Relaxed structures from a DFT study of MoCl5 adsorbed on Si(111), with one CH3 on each top Si atom

They can include metastable forms and reference structures, such as a clean host or a free molecule. Learned potentials proposed many of the starting structures, and made any amorphous part.

A slab (C9Cl5H36MoSi54, net moment 1 μB), relaxed in r2SCAN+rVV10 with the first 27 atoms held:
105
Lattice="11.531 0 0 -5.7655 9.9862 0 0 0 32" pbc="T T F"
H 1.919 1.111 5
H 5.762 1.111 5
H 9.606 1.111 5
H -0.003 4.44 5
H 3.841 4.44 5
H 7.684 4.44 5
H -1.925 7.769 5
H 1.919 7.769 5
H 5.762 7.769 5
Si 1.922 1.11 6.495
Si 5.766 1.11 6.495
Si 9.609 1.11 6.495
Si 0 4.438 6.495
Si 3.844 4.438 6.495
Si 7.687 4.438 6.495
Si -1.922 7.767 6.495
Si 1.922 7.767 6.495
Si 5.766 7.767 6.495
Si 0 0 7.28
Si 3.844 0 7.28
Si 7.687 0 7.28
Si -1.922 3.329 7.28
Si 1.922 3.329 7.28
Si 5.766 3.329 7.28
Si -3.844 6.657 7.28
Si 0 6.657 7.28
Si 3.844 6.657 7.28
Si -1.919 3.327 9.628
Si 1.925 3.327 9.628
Si 5.769 3.327 9.629
Si -3.841 6.659 9.626
Si 0.003 6.656 9.627
Si 3.847 6.659 9.626
Si -5.763 9.983 9.628
Si -1.919 9.983 9.628
Si 1.924 9.984 9.628
Si -0.001 2.218 10.42
Si 3.842 2.218 10.422
Si 7.687 2.219 10.423
Si -1.924 5.551 10.419
Si 1.923 5.551 10.419
Si 5.764 5.551 10.418
Si -3.845 8.879 10.427
Si -0.001 8.877 10.425
Si 3.842 8.879 10.427
Si 0.006 2.213 12.765
Si 3.849 2.212 12.768
Si 7.694 2.213 12.77
Si -1.917 5.547 12.763
Si 1.931 5.547 12.764
Si 5.773 5.548 12.762
Si -3.837 8.876 12.776
Si 0.006 8.871 12.773
Si 3.847 8.876 12.777
Si 1.921 1.113 13.582
Si 5.766 1.108 13.574
Si 9.611 1.113 13.582
Si 0.002 4.438 13.55
Si 3.848 4.437 13.559
Si 7.686 4.438 13.561
Si -1.922 7.766 13.579
Si 1.921 7.765 13.582
Si 5.765 7.768 13.575
C 0 4.443 15.439
C 1.917 1.119 15.481
C 5.768 1.108 15.474
C 9.613 1.119 15.481
C 3.854 4.428 15.453
C 7.682 4.45 15.456
C -1.918 7.771 15.477
C 1.921 7.765 15.479
C 5.762 7.766 15.474
H 4.476 3.621 15.843
H -1.005 4.294 15.835
H 2.846 4.287 15.846
H 0.368 5.395 15.825
H 8.074 5.394 15.837
H 2.51 0.293 15.878
H 6.359 0.28 15.868
H 10.205 0.291 15.876
H 0.904 1.023 15.877
H 4.755 1.012 15.868
H 8.601 1.018 15.875
H 2.331 2.047 15.878
H 6.191 2.035 15.866
H 10.035 2.042 15.884
H 0.631 3.655 15.853
H 8.305 3.654 15.867
H 6.673 4.324 15.852
H 4.234 5.367 15.856
H 2.511 6.938 15.878
H -1.323 6.95 15.88
H 6.373 6.953 15.869
H 4.751 7.644 15.866
H -2.928 7.666 15.876
H 0.912 7.665 15.883
H -1.503 8.701 15.869
H 2.342 8.692 15.872
H 6.161 8.702 15.867
Cl 2.033 5.213 18.357
Cl -2.053 5.294 18.358
Cl -0.062 2.818 18.743
Mo -0.013 5.095 19.342
Cl 0.037 7.426 19.486
Cl -0.018 4.735 21.523

A slab (C9Cl5H36MoSi54, net moment 1 μB), relaxed in r2SCAN+rVV10 with the first 27 atoms held:
105
Lattice="11.531 0 0 -5.7655 9.9862 0 0 0 32" pbc="T T F"
H 1.919 1.111 5
H 5.762 1.111 5
H 9.606 1.111 5
H -0.003 4.44 5
H 3.841 4.44 5
H 7.684 4.44 5
H -1.925 7.769 5
H 1.919 7.769 5
H 5.762 7.769 5
Si 1.922 1.11 6.495
Si 5.766 1.11 6.495
Si 9.609 1.11 6.495
Si 0 4.438 6.495
Si 3.844 4.438 6.495
Si 7.687 4.438 6.495
Si -1.922 7.767 6.495
Si 1.922 7.767 6.495
Si 5.766 7.767 6.495
Si 0 0 7.28
Si 3.844 0 7.28
Si 7.687 0 7.28
Si -1.922 3.329 7.28
Si 1.922 3.329 7.28
Si 5.766 3.329 7.28
Si -3.844 6.657 7.28
Si 0 6.657 7.28
Si 3.844 6.657 7.28
Si -1.918 3.328 9.627
Si 1.925 3.328 9.627
Si 5.769 3.328 9.628
Si -3.84 6.656 9.628
Si 0.003 6.654 9.627
Si 3.847 6.656 9.628
Si -5.762 9.985 9.628
Si -1.919 9.985 9.628
Si 1.925 9.984 9.628
Si 0 2.22 10.423
Si 3.842 2.221 10.42
Si 7.688 2.221 10.42
Si -1.923 5.548 10.425
Si 1.921 5.549 10.422
Si 5.766 5.55 10.423
Si -3.844 8.877 10.424
Si -0.001 8.875 10.419
Si 3.843 8.878 10.424
Si 0.008 2.215 12.77
Si 3.848 2.218 12.765
Si 7.696 2.218 12.765
Si -1.917 5.544 12.773
Si 1.927 5.545 12.768
Si 5.774 5.545 12.769
Si -3.837 8.872 12.772
Si 0.004 8.871 12.764
Si 3.849 8.874 12.771
Si 1.924 1.108 13.574
Si 5.766 1.11 13.553
Si 9.61 1.111 13.572
Si 0.001 4.438 13.574
Si 3.845 4.441 13.569
Si 7.687 4.437 13.579
Si -1.921 7.766 13.578
Si 1.919 7.767 13.572
Si 5.765 7.767 13.575
C 5.769 1.091 15.445
C 1.926 1.115 15.471
C 9.614 1.119 15.468
C 0.006 4.442 15.473
C 3.856 4.448 15.464
C 7.689 4.431 15.476
C -1.92 7.764 15.474
C 1.925 7.773 15.469
C 5.768 7.768 15.474
H 6.38 0.271 15.825
H 4.76 0.961 15.838
H 2.534 0.305 15.879
H 10.208 0.294 15.866
H 0.915 1.003 15.867
H 8.605 1.02 15.872
H 2.333 2.049 15.859
H 6.168 2.021 15.856
H 10.033 2.047 15.859
H 0.616 3.627 15.866
H 4.473 3.641 15.863
H 8.286 3.609 15.873
H -1.004 4.325 15.87
H 2.851 4.32 15.868
H 6.681 4.32 15.879
H 0.41 5.378 15.862
H 4.253 5.388 15.852
H 8.101 5.361 15.873
H -1.315 6.947 15.869
H 2.514 6.944 15.864
H 6.357 6.938 15.867
H -2.93 7.648 15.869
H 0.916 7.689 15.877
H 4.755 7.674 15.868
H -1.516 8.693 15.88
H 2.353 8.699 15.856
H 6.194 8.694 15.865
Cl 3.987 2.245 18.346
Cl 7.613 0.067 18.393
Cl 6.988 3.142 18.914
Cl -1.168 9.156 18.874
Mo 5.789 1.156 19.23
Cl 5.758 1.152 21.433

A slab (C9Cl5H36MoSi54, net moment 1 μB), relaxed in r2SCAN+rVV10 with the first 27 atoms held:
105
Lattice="11.531 0 0 -5.7655 9.9862 0 0 0 32" pbc="T T F"
H 1.919 1.111 5
H 5.762 1.111 5
H 9.606 1.111 5
H -0.003 4.44 5
H 3.841 4.44 5
H 7.684 4.44 5
H -1.925 7.769 5
H 1.919 7.769 5
H 5.762 7.769 5
Si 1.922 1.11 6.495
Si 5.766 1.11 6.495
Si 9.609 1.11 6.495
Si 0 4.438 6.495
Si 3.844 4.438 6.495
Si 7.687 4.438 6.495
Si -1.922 7.767 6.495
Si 1.922 7.767 6.495
Si 5.766 7.767 6.495
Si 0 0 7.28
Si 3.844 0 7.28
Si 7.687 0 7.28
Si -1.922 3.329 7.28
Si 1.922 3.329 7.28
Si 5.766 3.329 7.28
Si -3.844 6.657 7.28
Si 0 6.657 7.28
Si 3.844 6.657 7.28
Si -1.919 3.329 9.627
Si 1.925 3.329 9.627
Si 5.769 3.327 9.627
Si -3.841 6.655 9.628
Si 0.003 6.655 9.628
Si 3.846 6.654 9.628
Si -5.763 9.984 9.628
Si -1.919 9.984 9.628
Si 1.925 9.984 9.628
Si -0.001 2.222 10.416
Si 3.842 2.221 10.42
Si 7.687 2.221 10.42
Si -1.923 5.55 10.426
Si 1.92 5.55 10.426
Si 5.764 5.548 10.424
Si -3.845 8.875 10.423
Si -0.001 8.876 10.422
Si 3.843 8.874 10.422
Si 0.007 2.218 12.76
Si 3.849 2.217 12.765
Si 7.696 2.217 12.765
Si -1.918 5.546 12.774
Si 1.928 5.546 12.775
Si 5.771 5.541 12.771
Si -3.838 8.868 12.77
Si 0.006 8.87 12.769
Si 3.85 8.868 12.769
Si 1.92 1.107 13.559
Si 5.767 1.109 13.558
Si 9.614 1.107 13.558
Si -0.001 4.438 13.574
Si 3.843 4.438 13.578
Si 7.686 4.438 13.578
Si -1.921 7.769 13.581
Si 1.921 7.769 13.581
Si 5.766 7.763 13.576
C 5.765 1.12 15.449
C 1.91 1.119 15.453
C 9.621 1.095 15.452
C -0.003 4.435 15.473
C 3.846 4.446 15.473
C 7.69 4.44 15.473
C -1.92 7.774 15.48
C 1.917 7.774 15.48
C 5.768 7.76 15.476
H 10.241 0.285 15.84
H 0.9 0.992 15.845
H 4.758 0.98 15.846
H 8.614 0.96 15.847
H 2.3 2.062 15.836
H 6.139 2.074 15.827
H 2.532 0.322 15.864
H 6.395 0.333 15.866
H 10.006 2.033 15.855
H 0.607 3.621 15.867
H 4.448 3.631 15.88
H 8.281 3.614 15.871
H -1.014 4.315 15.865
H 2.838 4.333 15.874
H 6.684 4.342 15.884
H 0.398 5.37 15.866
H 4.257 5.377 15.866
H 8.113 5.367 15.866
H 6.35 6.925 15.87
H -1.323 6.951 15.875
H 2.513 6.951 15.878
H -2.932 7.667 15.873
H 0.904 7.674 15.874
H 4.754 7.671 15.87
H -1.506 8.702 15.88
H 2.328 8.704 15.876
H 6.199 8.682 15.869
Cl 3.678 1.999 18.322
Cl 7.849 1.994 18.327
Cl 5.765 4.343 18.851
Cl -0.006 9.682 19.038
Mo 5.763 2.029 19.243
Cl 5.76 2.122 21.447

A slab (C9H36Si54), relaxed in r2SCAN+rVV10 with the first 27 atoms held:
99
Lattice="11.531 0 0 -5.7655 9.9862 0 0 0 28" pbc="T T F"
H 1.919 1.111 5
H 5.762 1.111 5
H 9.606 1.111 5
H -0.003 4.44 5
H 3.841 4.44 5
H 7.684 4.44 5
H -1.925 7.769 5
H 1.919 7.769 5
H 5.762 7.769 5
Si 1.922 1.11 6.495
Si 5.766 1.11 6.495
Si 9.609 1.11 6.495
Si 0 4.438 6.495
Si 3.844 4.438 6.495
Si 7.687 4.438 6.495
Si -1.922 7.767 6.495
Si 1.922 7.767 6.495
Si 5.766 7.767 6.495
Si 0 0 7.28
Si 3.844 0 7.28
Si 7.687 0 7.28
Si -1.922 3.329 7.28
Si 1.922 3.329 7.28
Si 5.766 3.329 7.28
Si -3.844 6.657 7.28
Si 0 6.657 7.28
Si 3.844 6.657 7.28
Si 3.841 0.002 9.628
Si 7.685 0.002 9.628
Si 11.528 0.002 9.628
Si 1.919 3.33 9.628
Si 5.763 3.33 9.628
Si 9.606 3.331 9.628
Si -0.003 6.659 9.628
Si 3.841 6.659 9.628
Si 7.685 6.659 9.628
Si -0.003 2.221 10.412
Si 3.842 2.221 10.413
Si 7.685 2.221 10.413
Si -1.925 5.55 10.413
Si 1.919 5.55 10.412
Si 5.763 5.55 10.412
Si -3.846 8.878 10.414
Si -0.002 8.878 10.413
Si 3.841 8.878 10.412
Si -0.004 2.223 12.762
Si 3.84 2.223 12.762
Si 7.683 2.224 12.762
Si -1.926 5.551 12.762
Si 1.917 5.553 12.76
Si 5.762 5.553 12.761
Si -3.846 8.88 12.764
Si -0.003 8.881 12.763
Si 3.84 8.881 12.76
Si 3.839 4.443 13.549
Si 1.919 1.113 13.552
Si 5.763 1.114 13.554
Si 9.605 1.113 13.551
Si -0.003 4.442 13.55
Si 7.683 4.443 13.554
Si -1.923 7.769 13.555
Si 1.919 7.771 13.552
Si 5.761 7.771 13.551
C 1.917 1.112 15.457
C 5.764 1.119 15.46
C 9.6 1.111 15.457
C -0.007 4.442 15.456
C 3.832 4.447 15.454
C 7.677 4.443 15.461
C -1.92 7.76 15.461
C 1.918 7.769 15.457
C 5.754 7.773 15.456
H 1.307 0.295 15.846
H 8.993 0.291 15.843
H 2.929 0.992 15.848
H 10.612 0.995 15.85
H 1.513 2.048 15.847
H 9.193 2.045 15.847
H 5.36 2.055 15.848
H -0.618 3.626 15.845
H 3.223 3.629 15.843
H 7.068 3.624 15.848
H 1.005 4.323 15.848
H 4.843 4.331 15.849
H -0.41 5.379 15.845
H 3.425 5.383 15.84
H 7.27 5.378 15.849
H -2.53 6.942 15.848
H 1.311 6.95 15.846
H 5.142 6.956 15.843
H -0.908 7.637 15.849
H 2.931 7.653 15.848
H 1.512 8.704 15.848
H 5.349 8.709 15.843
H 5.156 0.302 15.854
H 6.776 1.003 15.851
H 8.688 4.327 15.855
H 6.765 7.654 15.851
H -2.321 8.695 15.858
